Relaxed structures: amorphous SiO2/HfO2 with an oxide layer of 75% Sc and 25% W

Each slab has the added oxide between SiO2 below and HfO2 above. Learned potentials melted, quenched and relaxed it. DFT then relaxed only its middle, for up to 12 steps.

A slab (Hf24O111Sc6Si24W2), relaxed in r2SCAN:
167
Lattice="10.5 0 0 0 10.5 0 0 0 29" pbc="T T F"
O 6.755 5.609 5.229
O 3.919 6.022 5.219
O 9.316 6.219 5.236
O 10.026 8.776 5.235
O 8.464 3.611 5.403
O 1.366 6.71 5.402
O 8.96 0.891 5.618
Si 8.218 5.173 5.802
Si 10.4 7.28 5.803
O 2.693 2.35 5.916
Si 5.292 5.45 5.902
O 5.055 3.831 5.97
O 0.951 0.298 6.083
Si 9.948 10.167 6.086
Si 8.991 2.382 6.322
Si 2.692 6.386 6.253
O 4.995 1.237 6.61
Si 4.161 2.634 6.588
O 0.071 2.704 6.595
Si 1.38 1.749 6.681
O 3.12 7.67 7.147
O 5.299 9.043 7.222
O 2.547 5.173 7.346
O 5.401 6.365 7.269
O 8.339 5.241 7.421
O 10.437 7.407 7.434
O 9.418 9.768 7.584
Si 5.199 0.071 7.736
O 8.08 2.36 7.676
Si 4.609 7.704 7.804
O 3.86 3.095 8.11
O 1.715 1.569 8.245
O 6.625 0.3 8.444
Si 9.597 8.398 8.434
O 3.906 0.121 8.715
Si 3.162 4.442 8.674
O 8.208 7.57 8.703
Si 7.463 1.595 8.943
Si 8.342 5.941 8.862
Si 2.698 0.997 9.44
O 4.504 7.691 9.433
O 9.807 5.487 9.454
O 6.413 2.654 9.575
O 1.827 4.295 9.589
O 4.238 5.224 9.572
O 7.226 5.193 9.759
O 10.37 8.675 9.765
O 8.64 1.313 10.042
O 1.691 0.055 10.3
Si 0.408 4.647 10.257
O 3.26 2.074 10.53
Si 6.767 3.865 10.598
Si 4.572 6.505 10.56
O 10.37 3.268 10.889
Si 0.871 9.302 10.858
O 1.993 8.155 11.114
Si 9.134 2.258 11.316
O 5.929 6.874 11.361
O 5.468 4.152 11.487
O 0.805 5.715 11.476
O 7.913 3.295 11.585
O 3.41 6.228 11.749
Sc 3.862 3.261 11.924
Si 1.916 6.844 12.012
O 10.484 9.433 12.169
O 8.267 5.862 12.476
O 9.472 1.385 12.59
Si 6.868 6.638 12.688
O 4.793 2.074 13.223
Sc 9.031 10.073 13.231
Sc 10.064 5.677 13.281
O 7.031 0.381 13.369
O 7.285 8.029 13.419
O 1.235 7.089 13.471
O 5.806 5.779 13.653
O 0.886 4.338 13.865
W 5.681 0.988 14.314
O 3.507 4.656 14.433
O 4.384 10.309 14.59
O 4.027 7.505 14.937
O 9.595 8.886 14.869
Si 1.951 4.497 15.051
W 4.751 5.935 15.201
O 9.488 5.974 15.28
Sc 0.795 7.997 15.383
Sc 7.818 7.991 15.36
O 6.133 2.098 15.688
O 6.696 9.54 15.843
O 1.866 3.15 15.934
O 8.855 3.264 15.865
O 1.701 5.882 15.949
O 6.49 6.337 15.919
O 1.95 9.514 16.029
Sc 4.024 9.162 16.189
Si 9.383 4.728 16.294
O 4.247 5.597 16.93
Hf 7.303 2.899 17.176
O 8.241 4.986 17.44
O 4.84 0.058 17.47
O 0.069 4.541 17.483
O 7.999 7.893 17.55
O 0.28 7.878 17.591
O 0.029 0.861 17.704
Hf 1.26 2.616 17.73
O 2.782 7.945 17.723
O 7.633 0.995 17.758
O 5.411 7.968 17.754
Hf 6.736 9.655 17.857
O 5.992 4.232 17.966
Hf 1.711 6.143 18.038
Hf 6.677 6.268 18.001
Hf 1.491 9.752 18.068
O 2.524 1.171 18.179
O 2.496 4.074 18.43
O 8.257 2.891 19.086
Hf 4.184 0.746 19.242
Hf 9.204 0.986 19.195
Hf 4.315 4.473 19.165
Hf 9.374 7.951 19.164
Hf 9.359 4.567 19.305
Hf 4.094 7.935 19.3
O 8.246 9.659 19.351
O 3.043 6.205 19.533
O 8.188 6.253 19.537
O 0.219 2.758 19.631
O 0.291 6.162 19.618
O 2.918 9.625 19.556
O 4.972 2.588 19.663
O 5.496 6.198 19.69
O 0.213 9.605 19.679
O 5.536 9.689 19.737
O 4.305 0.922 21.358
O 9.555 0.927 21.355
O 4.309 4.423 21.358
O 9.559 4.428 21.357
O 4.311 7.928 21.361
O 9.562 7.92 21.358
O 1.58 0.922 21.551
O 6.83 0.923 21.555
O 1.584 4.423 21.553
O 6.834 4.424 21.552
O 1.589 7.922 21.552
O 6.836 7.921 21.554
Hf 0.466 2.673 21.839
Hf 5.716 2.673 21.842
Hf 0.468 6.173 21.842
Hf 5.72 6.172 21.842
Hf 0.469 9.671 21.838
Hf 5.717 9.671 21.843
Hf 3.051 0.921 22.94
Hf 8.301 0.923 22.94
Hf 3.051 4.42 22.942
Hf 8.303 4.423 22.941
Hf 3.055 7.921 22.943
Hf 8.305 7.921 22.942
O 4.343 2.672 23.31
O 9.593 2.675 23.308
O 4.346 6.17 23.311
O 9.597 6.172 23.314
O 4.346 9.673 23.316
O 9.595 9.674 23.306
O 1.902 2.67 23.368
O 7.153 2.674 23.369
O 1.905 6.173 23.372
O 7.156 6.172 23.371
O 1.904 9.67 23.367
O 7.155 9.671 23.368

A slab (Hf24O111Sc6Si24W2), relaxed in r2SCAN:
167
Lattice="10.5 0 0 0 10.5 0 0 0 29" pbc="T T F"
O 10.09 9.16 5.095
O 9.346 1.275 5.179
O 10.116 6.56 5.164
O 9.196 4.045 5.311
O 2.081 8.043 5.404
Si 0.441 7.893 5.676
O 7.469 5.895 5.845
Si 9.2 10.285 5.871
Si 9.087 5.543 5.956
O 4.703 9.292 5.995
O 7.614 9.796 5.967
Si 9.341 2.633 6.1
O 5.853 1.203 6.161
O 4.55 5.86 6.152
Si 3.198 8.731 6.477
Si 6.062 10.117 6.506
O 5.995 3.833 6.622
Si 6.083 5.442 6.618
O 0.166 2.857 7.002
Si 6.465 2.39 7.104
O 8.076 2.392 7.08
O 2.293 9.936 7.071
O 0.282 7.858 7.318
O 10.027 10.475 7.276
O 1.754 5.787 7.419
Si 3.392 6.002 7.353
O 9.614 5.577 7.533
O 3.493 7.612 7.629
Si 1.002 10.329 7.971
O 6.267 6.156 8.061
Si 0.398 6.431 8.128
O 6.15 9.936 8.123
O 3.85 4.76 8.323
Si 0.568 2.601 8.544
O 1.461 1.271 8.552
O 6.029 2.026 8.622
O 1.456 3.8 9.222
Si 6.234 0.534 9.315
O 9.727 2.428 9.434
O 0.767 9.524 9.381
Si 2.912 4.45 9.632
O 7.844 0.394 9.661
Si 6.631 6.076 9.655
O 0.229 6.568 9.688
O 8.083 6.735 10.101
O 6.632 4.523 10.178
O 5.423 6.868 10.34
Si 8.814 1.458 10.35
O 2.876 5.87 10.415
O 5.215 0.297 10.508
O 3.616 3.397 10.599
Si 9.562 6.903 10.77
Si 0.315 9.7 10.923
O 3.397 8.366 11.05
Si 3.982 6.898 11.096
O 9.925 0.606 11.229
O 7.858 2.366 11.24
O 9.895 8.412 11.301
Si 6.884 3.617 11.501
Sc 3.762 10.142 11.695
O 1.532 10.162 11.895
O 9.846 5.851 11.973
Si 3.947 3.054 12.144
O 5.559 3.05 12.22
O 3.142 1.657 12.367
Sc 1.113 1.567 12.602
O 7.729 4.494 12.557
O 4.335 6.375 12.586
O 10.193 3.233 12.856
Si 9.308 4.618 12.859
O 3.357 4.073 13.256
O 4.556 9.689 13.505
Si 3.793 5.547 13.871
O 1.104 1.627 14.539
O 9.29 4.932 14.456
O 2.514 6.267 14.521
Sc 9.978 2.783 15.025
O 4.962 5.429 14.977
O 2.263 9.545 15.182
W 4.571 9.772 15.291
O 8.761 1.228 15.374
O 6.248 9.756 15.698
Sc 2.071 7.645 15.769
O 7.912 6.918 15.928
O 3.915 0.854 15.953
O 0.095 6.931 15.976
Hf 1.861 0.685 16.218
W 9.279 5.773 16.189
O 4.085 8.252 16.289
O 10.482 4.134 16.386
Sc 6.102 6.018 16.404
O 10.488 9.798 16.58
Si 9.441 0.564 16.652
O 7.559 4.551 16.682
O 0.111 1.688 17.009
O 2.289 2.336 17.949
O 8.518 0.253 17.976
O 5.897 7.495 18.003
O 1.988 7.633 17.964
O 5.355 4.995 18.116
O 9.496 5.57 18.064
O 2.159 10.196 18.102
O 5.481 2.441 18.177
O 2.154 4.867 18.225
Hf 0.424 3.612 18.33
O 5.513 10.082 18.327
O 9.077 8.122 18.376
Sc 3.874 8.833 18.433
O 8.975 2.943 18.526
Hf 7.112 3.643 18.454
Hf 0.443 8.88 18.474
Hf 3.8 3.597 18.591
Hf 7.241 8.962 18.565
Hf 2.109 1.019 19.704
Hf 5.502 1.016 19.729
Hf 2.07 6.249 19.678
Hf 5.589 6.327 19.714
Hf 8.995 1.287 19.775
Hf 9.119 6.517 19.794
O 3.842 7.383 19.799
O 0.422 2.162 19.853
O 7.188 2.185 20.033
O 7.32 4.97 20.006
O 0.423 7.465 19.998
O 0.267 10.169 20.029
O 3.771 2.202 20.054
O 0.316 4.9 20.127
O 7.286 7.519 20.071
O 3.84 4.884 20.196
O 3.749 10.146 20.175
O 7.365 10.182 20.187
O 2.058 0.794 21.826
O 5.57 0.789 21.83
O 9.07 0.793 21.828
O 2.053 6.041 21.823
O 5.569 6.038 21.825
O 9.057 6.044 21.826
O 2.059 3.518 22.016
O 5.561 3.512 22.014
O 9.059 3.517 22.018
O 2.064 8.768 22.012
O 5.566 8.765 22.018
O 9.065 8.766 22.023
Hf 0.308 4.636 22.307
Hf 3.81 4.631 22.304
Hf 7.31 4.635 22.309
Hf 0.314 9.888 22.31
Hf 3.815 9.884 22.309
Hf 7.317 9.884 22.312
Hf 2.059 2.051 23.408
Hf 5.562 2.05 23.409
Hf 9.062 2.05 23.409
Hf 2.061 7.301 23.403
Hf 5.564 7.298 23.406
Hf 9.063 7.298 23.41
O 0.315 0.76 23.783
O 3.812 0.759 23.776
O 7.318 0.76 23.781
O 0.309 3.202 23.836
O 3.811 3.2 23.834
O 7.308 3.201 23.838
O 0.308 6.01 23.778
O 3.811 6.009 23.768
O 7.312 6.009 23.782
O 3.812 8.448 23.834
O 0.317 8.451 23.836
O 7.312 8.45 23.84

A slab (Hf24O111Sc6Si24W2), relaxed in r2SCAN:
167
Lattice="10.5 0 0 0 10.5 0 0 0 29" pbc="T T F"
O 8.869 8.301 5.151
O 10.175 5.834 5.272
O 0.759 0.532 5.409
O 6.502 7.397 5.399
O 6.655 10.052 5.401
O 6.299 2.237 5.538
O 0.396 3.266 5.454
O 8.28 4 5.553
O 0.887 8.255 5.713
Si 10.03 7.358 5.839
Si 7.415 8.677 5.796
Si 9.808 4.388 5.947
O 5.803 4.938 5.95
Si 6.811 3.659 6.144
Si 0.844 1.93 6.259
Si 6.358 0.833 6.383
Si 0.954 9.727 6.394
Si 6.037 6.415 6.594
O 2.39 1.992 6.822
O 4.859 0.7 7.099
O 2.43 9.941 7.062
O 4.779 7.23 7.236
O 7.738 0.859 7.281
O 9.678 7.114 7.402
O 7.6 8.695 7.438
O 10.159 9.803 7.417
Si 3.263 0.778 7.533
O 10.222 1.77 7.459
O 9.866 4.404 7.562
O 6.827 3.411 7.741
O 7.197 6.24 7.752
Si 9.21 0.554 7.928
Si 8.287 7.394 8.171
O 2.878 5.903 8.303
O 4.265 3.652 8.56
Si 3.914 7.117 8.579
O 1.61 3.701 8.754
Si 0.134 4.331 8.95
Si 5.889 3.357 9.041
O 3.126 0.926 9.127
Si 2.973 4.488 9.055
O 2.859 8.261 9.111
O 8.706 0.404 9.468
O 0.286 5.816 9.546
O 6.435 1.945 9.698
O 4.997 6.918 9.762
O 8.56 7.339 9.768
O 9.839 3.473 10.041
O 6.064 4.354 10.294
Si 7.615 1.096 10.491
O 0.799 1.353 10.475
Si 9.988 6.832 10.501
Si 2.369 0.908 10.575
O 0.509 8.082 10.626
Si 2.127 8.387 10.568
O 3.059 4.704 10.679
Sc 6.166 6.151 11.104
O 2.359 9.878 11.109
Si 10.275 2.396 11.17
O 6.722 0.15 11.458
O 8.767 1.787 11.51
O 3.124 1.924 11.544
O 2.831 7.315 11.556
Sc 4.555 3.215 11.81
O 9.493 6.007 11.777
Si 3.119 5.791 11.949
O 4.686 5.517 12.347
O 6.258 2.523 12.48
O 0.263 2.903 12.623
Si 6.335 0.912 12.905
O 7.18 6.035 12.914
O 2.034 5.305 13.015
Si 8.736 5.597 13.205
O 8.401 4.028 13.603
O 4.985 0.556 13.665
O 4.121 3.405 13.743
O 7.694 0.729 13.758
Hf 9.066 2.108 13.903
Sc 2.053 3.296 14.004
O 0.776 8.455 13.985
Sc 6.07 4.434 14.086
O 0.303 0.911 14.226
O 9.671 6.22 14.324
Sc 1.107 6.337 14.584
O 3.062 7.205 15.033
W 0.566 9.821 15.073
Sc 4.525 1.753 15.227
O 6.25 2.952 15.398
O 1.436 4.555 15.383
O 5.355 5.78 15.377
O 2.689 2.431 15.696
O 8.666 2.062 15.805
O 9.609 9.501 16.03
O 1.97 9.792 16.142
W 4.348 7.058 16.227
O 5.48 8.448 16.293
O 5.93 0.797 16.418
Si 7.176 1.926 16.473
Hf 2.364 4.106 17.206
O 4.086 5.585 17.613
O 3.297 7.879 17.621
O 7.121 2.963 17.749
O 1.197 5.713 17.67
O 7.791 0.634 17.785
O 7.05 5.732 17.83
O 4.145 3.007 17.904
Hf 6.031 9.739 17.943
O 0.567 0.504 18.002
O 4.042 0.007 18.099
Hf 9.395 9.81 18.115
Hf 5.72 4.325 18.342
O 7.822 8.579 18.341
O 0.311 8.414 18.372
Hf 2.186 9.609 18.352
O 1.636 3.088 18.675
O 5.546 8.123 19.186
Hf 0.686 6.657 19.32
Hf 7.377 6.869 19.339
Hf 4.196 1.602 19.403
Hf 0.428 1.844 19.514
Hf 7.624 1.897 19.508
Hf 3.87 6.973 19.48
O 9.286 2.919 19.555
O 5.915 0.403 19.755
O 9.281 6.135 19.811
O 9.247 0.312 19.926
O 2.332 0.61 19.905
O 5.818 2.944 19.866
O 2.348 8.262 19.854
O 2.384 5.622 19.994
O 5.658 5.647 19.95
O 0.543 1.598 21.576
O 4.047 1.593 21.575
O 7.551 1.597 21.58
O 0.547 6.849 21.588
O 4.049 6.844 21.585
O 7.554 6.846 21.584
O 0.55 4.322 21.784
O 4.046 4.317 21.774
O 7.552 4.32 21.779
O 0.551 9.569 21.776
O 4.052 9.566 21.77
O 7.555 9.569 21.773
Hf 2.301 0.184 22.056
Hf 5.803 0.184 22.059
Hf 9.302 0.188 22.062
Hf 2.3 5.435 22.071
Hf 5.799 5.435 22.065
Hf 9.301 5.438 22.072
Hf 0.548 2.846 23.166
Hf 4.047 2.846 23.161
Hf 7.549 2.849 23.166
Hf 0.552 8.102 23.171
Hf 4.053 8.1 23.166
Hf 7.554 8.1 23.166
O 2.297 1.553 23.527
O 5.798 1.553 23.532
O 9.299 1.555 23.537
O 2.301 6.807 23.542
O 5.804 6.804 23.537
O 9.301 6.808 23.546
O 2.301 3.995 23.599
O 5.796 3.995 23.589
O 9.299 3.997 23.598
O 2.304 9.249 23.589
O 5.803 9.247 23.587
O 9.303 9.251 23.594

A slab (Hf24O111Sc6Si24W2), relaxed in r2SCAN:
167
Lattice="10.5 0 0 0 10.5 0 0 0 29" pbc="T T F"
O 4.819 0.511 5.191
O 5.513 8.206 5.343
O 2.461 5.691 5.354
O 10.147 10.12 5.431
O 2.208 0.648 5.519
O 3.628 3.132 5.545
O 5.112 5.533 5.531
O 7.657 6.452 5.496
O 1.726 8.403 5.458
O 7.354 10.024 5.459
O 10.402 6.494 5.725
Si 5.764 9.775 5.786
Si 3.611 1.467 5.867
Si 6.106 6.777 5.935
Si 1.202 9.896 5.937
Si 3.704 4.766 5.957
Si 1.471 6.856 5.992
Si 8.765 9.824 6.275
Si 8.962 6.721 6.467
O 8.879 8.307 6.872
O 5.441 9.821 7.393
O 8.666 0.412 7.465
O 3.866 1.414 7.468
O 6.324 6.992 7.54
O 1.096 9.805 7.542
O 8.414 3.063 7.613
O 3.632 4.993 7.578
O 1.766 6.825 7.601
O 8.94 5.704 7.746
Si 5.03 0.634 8.285
O 6.371 1.542 8.335
Si 7.987 1.631 8.262
Si 3.048 6.274 8.423
Si 8.961 4.293 8.543
O 0.552 1.508 8.629
O 4.09 7.516 8.621
O 0.04 3.918 8.903
Si 0.826 10.449 8.946
Si 5.668 7.266 9.033
Si 0.897 2.748 9.592
O 10.132 9.558 9.559
O 4.592 0.151 9.734
O 2.48 3.017 9.744
O 8.541 1.425 9.758
O 5.775 5.832 9.795
O 7.962 4.333 9.856
O 2.435 5.836 9.859
O 2.02 0.046 10.008
O 6.261 8.325 10.146
O 5.243 3.412 10.449
Si 6.399 4.582 10.577
Si 3.4 0.172 10.825
Si 3.677 3.103 10.899
O 0.093 2.497 11.02
Si 9.938 9.17 11.123
Si 9.272 1.485 11.184
O 8.571 8.34 11.335
Si 2.193 5.571 11.454
O 3.583 1.617 11.572
O 0.767 8.412 11.578
Si 6.99 8.722 11.605
O 9.782 0.119 11.849
O 3.226 4.342 11.812
O 3.372 9.393 11.787
Sc 9.091 4.222 11.868
O 0.664 5.136 11.895
O 7.002 4.838 12.044
O 6.9 10.323 12.021
O 8.332 2.33 12.133
O 2.686 6.893 12.257
Si 2.183 8.433 12.41
O 6.458 7.88 12.893
W 7.008 1.002 13.598
O 6.218 2.596 13.6
O 9.067 4.358 13.739
O 1.871 8.951 13.866
Sc 0.519 5.001 14.078
Sc 6.917 4.494 14.179
O 2.499 4.907 14.243
Si 6.967 7.831 14.485
O 8.506 1.229 14.591
O 5.95 0.199 14.67
O 7.695 6.367 14.733
O 8.105 8.953 14.69
O 0.094 6.692 14.828
O 5.136 5.086 14.891
Sc 1.153 8.407 15.536
W 3.514 5.48 15.594
O 5.805 7.873 15.606
O 2.91 7.147 15.752
O 10.422 4.273 15.947
O 0.251 10.327 16.066
Sc 8.877 2.534 16.228
O 7.51 4.006 16.241
Hf 9.121 5.95 16.22
Sc 8.777 9.858 16.3
O 2.797 4.267 16.726
O 9.834 7.789 16.866
O 7.785 1.091 17.049
O 4.714 5.836 17.432
O 7.373 6.248 17.601
Hf 5.772 7.737 17.604
O 10.242 2.315 17.722
O 7.332 9.146 17.685
O 1.94 9.161 17.74
O 4.781 9.556 17.722
O 2.271 2.153 17.83
O 5.308 2.43 17.842
Hf 1.021 3.97 17.793
Hf 0.894 0.604 17.875
Hf 6.033 4.296 17.927
O 1.673 6.084 18.042
Hf 6.098 0.571 18.111
O 9.753 5.25 18.187
Hf 0.59 7.741 18.509
O 9.94 9.89 18.589
O 4.395 7.585 19.233
Hf 3.264 5.909 19.324
Hf 3.367 9.419 19.324
Hf 3.514 2.414 19.373
O 4.455 4.243 19.407
Hf 8.333 5.952 19.425
Hf 8.32 9.23 19.49
O 4.475 0.662 19.583
O 7.125 4.325 19.589
O 1.882 4.038 19.713
O 7.135 0.359 19.797
O 1.874 0.451 19.756
O 7.051 7.581 19.817
O 9.616 7.552 19.787
O 2.006 7.696 19.943
O 3.073 2.331 21.483
O 8.325 2.332 21.501
O 3.068 5.83 21.483
O 8.32 5.835 21.501
O 3.074 9.344 21.484
O 8.329 9.341 21.502
O 0.543 2.331 21.688
O 5.799 2.334 21.694
O 0.54 5.83 21.684
O 5.795 5.835 21.687
O 0.546 9.333 21.689
O 5.8 9.336 21.693
Hf 1.66 0.583 21.97
Hf 6.915 0.585 21.987
Hf 1.657 4.081 21.967
Hf 6.911 4.084 21.983
Hf 1.655 7.582 21.966
Hf 6.91 7.584 21.984
Hf 4.32 2.333 23.074
Hf 9.577 2.329 23.084
Hf 4.319 5.833 23.072
Hf 9.574 5.83 23.083
Hf 4.323 9.336 23.072
Hf 9.579 9.332 23.084
O 3.029 0.588 23.445
O 3.026 4.085 23.44
O 3.026 7.585 23.435
O 0.227 0.581 23.504
O 5.469 0.583 23.506
O 8.283 0.584 23.463
O 0.222 4.08 23.502
O 5.465 4.086 23.501
O 8.279 4.083 23.457
O 0.222 7.578 23.499
O 5.465 7.584 23.503
O 8.28 7.584 23.457

A slab (Hf24O111Sc6Si24W2), relaxed in r2SCAN:
167
Lattice="10.5 0 0 0 10.5 0 0 0 29" pbc="T T F"
O 3.666 2.724 5.227
O 3.032 5.545 5.15
O 1.016 7.548 5.185
O 10.329 9.98 5.375
O 8.821 7.913 5.451
O 4.324 0.111 5.612
O 6.169 8.656 5.575
O 1.853 0.997 5.758
O 6.963 6.157 5.815
Si 2.386 6.914 5.832
O 3.54 8.05 5.813
O 9.912 2.078 5.872
Si 3.625 4.202 5.917
Si 10.304 8.427 5.853
Si 3.38 1.358 6.079
Si 7.364 7.682 6.119
Si 0.332 0.782 6.194
Si 4.714 9.126 6.156
O 7.902 3.769 6.303
O 5.187 4.408 6.284
O 10.488 4.592 6.595
Si 9.413 3.357 6.739
Si 6.7 4.818 6.661
O 2.556 3.998 7.14
O 1.871 6.428 7.316
O 10.494 8.426 7.484
Si 1.29 4.928 7.552
O 3.558 1.579 7.686
O 7.48 7.823 7.718
O 0.295 0.471 7.797
O 4.841 9.188 7.758
O 9.469 2.91 8.3
O 6.757 5.049 8.272
Si 10.331 9.633 8.573
O 4.723 3.605 8.9
O 8.758 9.752 8.939
Si 4.247 2.045 9.062
O 0.873 4.644 9.061
Si 7.814 8.456 9.148
O 5.295 0.816 9.333
Si 5.105 9.687 9.329
Si 5.71 4.73 9.423
Si 10.082 3.772 9.533
O 4.738 5.974 9.811
O 6.45 8.95 9.825
O 8.629 7.401 10.046
O 0.61 9.579 9.977
O 8.993 4.811 10.07
O 3.283 2.097 10.373
O 4.047 9.32 10.538
O 0.129 2.784 10.652
O 6.431 4.195 10.755
Si 9.018 6.148 10.987
Si 3.999 5.881 11.264
O 2.982 7.11 11.391
O 3.11 4.533 11.473
Si 0.481 9.85 11.568
Si 3.296 2.931 11.761
O 10.412 6.226 11.762
Si 3.277 8.659 11.821
O 7.827 6.005 12.083
O 1.937 9.505 12.113
O 0.029 0.798 12.159
Si 0.385 2.381 12.184
Si 6.583 4.978 12.172
O 9.826 8.889 12.208
O 5.208 5.834 12.353
O 1.959 2.549 12.589
O 4.625 2.687 12.641
O 7.125 9.942 12.748
O 10.136 3.428 13.165
O 6.91 3.911 13.319
Sc 0.655 5.41 13.32
O 3.85 8.485 13.342
W 8.504 9.243 13.482
W 5.638 2.408 14.266
O 1.858 6.724 14.279
O 8.032 7.769 14.336
Si 3.279 7.545 14.566
O 4.942 0.912 14.687
Sc 8.646 3.886 14.672
O 9.131 10.378 14.686
O 7.389 2.083 14.878
O 4.281 6.362 14.898
O 10.058 5.529 14.951
O 4.972 3.545 15.436
O 7.486 5.09 15.735
O 2.909 8.356 15.941
Sc 5.572 5.588 16.038
Sc 8.446 6.834 16.148
Sc 8.626 1.1 16.23
O 9.636 2.844 16.189
Sc 0.96 6.541 16.283
O 10.216 8.018 16.341
O 6.393 7.356 16.598
O 7.533 1.759 17.719
O 1.675 4.805 17.699
O 10.013 5.786 17.718
O 8.735 10.134 17.737
Hf 10.214 3.641 17.931
O 4.93 4.766 17.898
Hf 3.024 8.984 17.852
O 4.853 9.964 17.873
O 1.268 10.087 17.944
O 4.703 2.207 18.025
O 1.437 2.342 17.954
O 8.301 7.655 18.143
O 1.599 7.52 18.25
O 8.207 4.298 18.313
Hf 6.293 8.439 18.27
Hf 10.138 8.669 18.295
Hf 3.089 3.375 18.387
Hf 6.467 3.261 18.46
O 4.353 7.555 18.58
O 9.878 2.004 19.28
Hf 8.254 0.753 19.433
Hf 8.457 6.015 19.443
Hf 4.771 0.756 19.502
Hf 1.211 0.912 19.466
Hf 1.127 5.961 19.462
Hf 4.916 5.927 19.586
O 6.589 7.047 19.715
O 6.499 1.925 19.948
O 3.018 2.01 19.876
O 3.042 4.878 19.91
O 10.093 7.249 19.88
O 3.062 9.929 19.862
O 6.598 9.867 19.851
O 6.429 4.593 20.038
O 10.189 4.604 19.96
O 10.051 10.013 19.974
O 1.299 0.571 21.621
O 4.807 0.573 21.616
O 8.309 0.567 21.625
O 1.296 5.819 21.622
O 4.805 5.818 21.618
O 8.301 5.817 21.621
O 1.3 3.294 21.81
O 4.803 3.297 21.811
O 8.3 3.29 21.811
O 1.304 8.546 21.813
O 4.808 8.548 21.801
O 8.31 8.543 21.813
Hf 3.05 4.414 22.103
Hf 6.554 4.415 22.105
Hf 10.049 4.413 22.103
Hf 3.057 9.666 22.099
Hf 6.561 9.666 22.1
Hf 10.057 9.666 22.111
Hf 1.302 1.83 23.202
Hf 4.804 1.831 23.2
Hf 8.302 1.829 23.206
Hf 1.301 7.08 23.202
Hf 4.804 7.083 23.195
Hf 8.303 7.078 23.203
O 3.058 0.542 23.567
O 6.554 0.542 23.569
O 10.057 0.541 23.582
O 3.051 2.982 23.63
O 6.552 2.983 23.635
O 10.051 2.981 23.631
O 3.052 5.794 23.567
O 6.554 5.792 23.574
O 10.051 5.789 23.574
O 3.057 8.233 23.624
O 6.552 8.233 23.625
O 10.054 8.231 23.638
